Relaxed structures: P63/mmc MoTe2(0001) on P-6m2 InSe(0001)

4 cells of MoTe2(0001) on 3 of InSe(0001), with [2-1-10] along [1-100]; the film is strained by −1.7% and −1.7% in the plane and +1.4% along its normal. The learned potential PET-MAD placed the film on the substrate, for up to three pairs of terminations. DFT then relaxed up to 6 Å on each side of the interface, with the rest of the substrate held and the rest of the film rigid, and the same atoms of each slab alone.

The interface (24 In, 16 Mo, 24 Se and 32 Te atoms), relaxed in r2SCAN+rVV10:
96
Lattice="0 6.9732 0 -6.039 -3.4866 0 0 0 76.8" pbc="T T F"
Se -6.034 -3.48 8.752
Se -4.021 0.007 8.752
Se -2.008 3.493 8.752
In -6.034 -1.156 10.023
In -2.008 -1.156 10.023
In -4.021 2.331 10.023
In -2.013 -1.162 12.813
In -4.026 2.324 12.813
In 0 2.324 12.813
Se -4.026 0 14.08
Se 0 0 14.08
Se -2.013 3.487 14.08
Se -4.026 -2.324 17.202
Se -2.013 1.162 17.202
Se 0 4.649 17.202
In -4.026 0 18.47
In 0 0 18.47
In -2.013 3.487 18.47
In -4.026 0 21.258
In 0 0 21.258
In -2.013 3.487 21.258
Se -4.026 -2.324 22.526
Se -2.013 1.162 22.526
Se 0 4.649 22.526
Se -4.026 0 25.648
Se 0 0 25.648
Se -2.013 3.487 25.648
In -2.013 -1.162 26.915
In -4.026 2.324 26.915
In 0 2.324 26.915
In -2.013 -1.162 29.703
In -4.026 2.324 29.703
In 0 2.324 29.703
Se -4.026 0 30.971
Se 0 0 30.971
Se -2.013 3.487 30.971
Se -4.026 -2.324 34.093
Se -2.013 1.162 34.093
Se 0 4.649 34.093
In -6.038 -3.486 35.351
In -4.027 0 35.353
In -2.014 3.485 35.353
In -4.031 -0.005 38.136
In -6.037 3.486 38.13
In -2.02 3.478 38.135
Se -2.012 1.148 39.398
Se -4.024 4.648 39.405
Se -0.013 4.651 39.391
Te -5.218 -2.936 42.972
Te -2.182 -1.185 42.96
Te -5.19 0.547 42.979
Te -2.187 2.317 42.976
Mo -4.192 -1.198 44.783
Mo -1.188 0.56 44.782
Mo -4.198 2.301 44.786
Mo -1.171 4.052 44.784
Te -5.211 -2.932 46.6
Te -2.183 -1.185 46.601
Te -5.198 0.552 46.599
Te -2.184 2.308 46.599
Te -4.195 -1.187 50.11
Te -1.176 0.556 50.11
Te -4.195 2.3 50.11
Te -1.176 4.043 50.11
Mo -5.2 -2.931 51.926
Mo -2.181 -1.188 51.926
Mo -5.2 0.556 51.926
Mo -2.181 2.299 51.926
Te -4.195 -1.188 53.743
Te -1.176 0.555 53.743
Te -4.195 2.298 53.743
Te -1.176 4.041 53.743
Te -5.204 -2.93 57.329
Te -2.184 -1.186 57.329
Te -5.204 0.557 57.329
Te -2.184 2.3 57.329
Mo -4.199 -1.186 59.145
Mo -1.18 0.557 59.145
Mo -4.199 2.301 59.145
Mo -1.18 4.044 59.145
Te -5.204 -2.929 60.961
Te -2.184 -1.186 60.961
Te -5.204 0.557 60.961
Te -2.184 2.3 60.961
Te -4.198 -1.182 64.459
Te -1.178 0.562 64.459
Te -4.198 2.305 64.459
Te -1.178 4.048 64.459
Mo -5.204 -2.924 66.274
Mo -2.184 -1.181 66.274
Mo -5.204 0.562 66.274
Mo -2.184 2.305 66.274
Te -4.196 -1.183 68.084
Te -1.177 0.56 68.084
Te -4.196 2.303 68.084
Te -1.177 4.047 68.084

The strained slab of P63/mmc MoTe2(0001) alone (16 Mo and 32 Te atoms), relaxed in r2SCAN+rVV10:
48
Lattice="0 6.9732 0 -6.039 -3.4866 0 0 0 38.4" pbc="T T F"
Te -5.21 -2.934 6.654
Te -2.188 -1.19 6.653
Te -5.208 0.554 6.654
Te -2.188 2.298 6.653
Mo -4.204 -1.189 8.463
Mo -1.186 0.554 8.464
Mo -4.205 2.297 8.463
Mo -1.185 4.041 8.463
Te -5.207 -2.933 10.276
Te -2.189 -1.19 10.278
Te -5.208 0.553 10.278
Te -2.189 2.299 10.279
Te -4.207 -1.182 13.774
Te -1.187 0.562 13.774
Te -4.207 2.305 13.774
Te -1.187 4.048 13.774
Mo -5.212 -2.926 15.59
Mo -2.192 -1.183 15.59
Mo -5.212 0.561 15.59
Mo -2.192 2.304 15.59
Te -4.207 -1.183 17.407
Te -1.187 0.56 17.407
Te -4.207 2.303 17.407
Te -1.187 4.047 17.407
Te -5.215 -2.924 20.993
Te -2.196 -1.181 20.993
Te -5.215 0.562 20.993
Te -2.196 2.305 20.993
Mo -4.211 -1.181 22.809
Mo -1.192 0.562 22.809
Mo -4.211 2.306 22.809
Mo -1.192 4.049 22.809
Te -5.215 -2.924 24.624
Te -2.196 -1.181 24.624
Te -5.215 0.562 24.624
Te -2.196 2.305 24.624
Te -4.209 -1.176 28.122
Te -1.19 0.567 28.122
Te -4.209 2.31 28.122
Te -1.19 4.053 28.122
Mo -5.215 -2.919 29.937
Mo -2.196 -1.176 29.937
Mo -5.215 0.567 29.937
Mo -2.196 2.311 29.937
Te -4.208 -1.178 31.747
Te -1.188 0.565 31.747
Te -4.208 2.309 31.747
Te -1.188 4.052 31.747
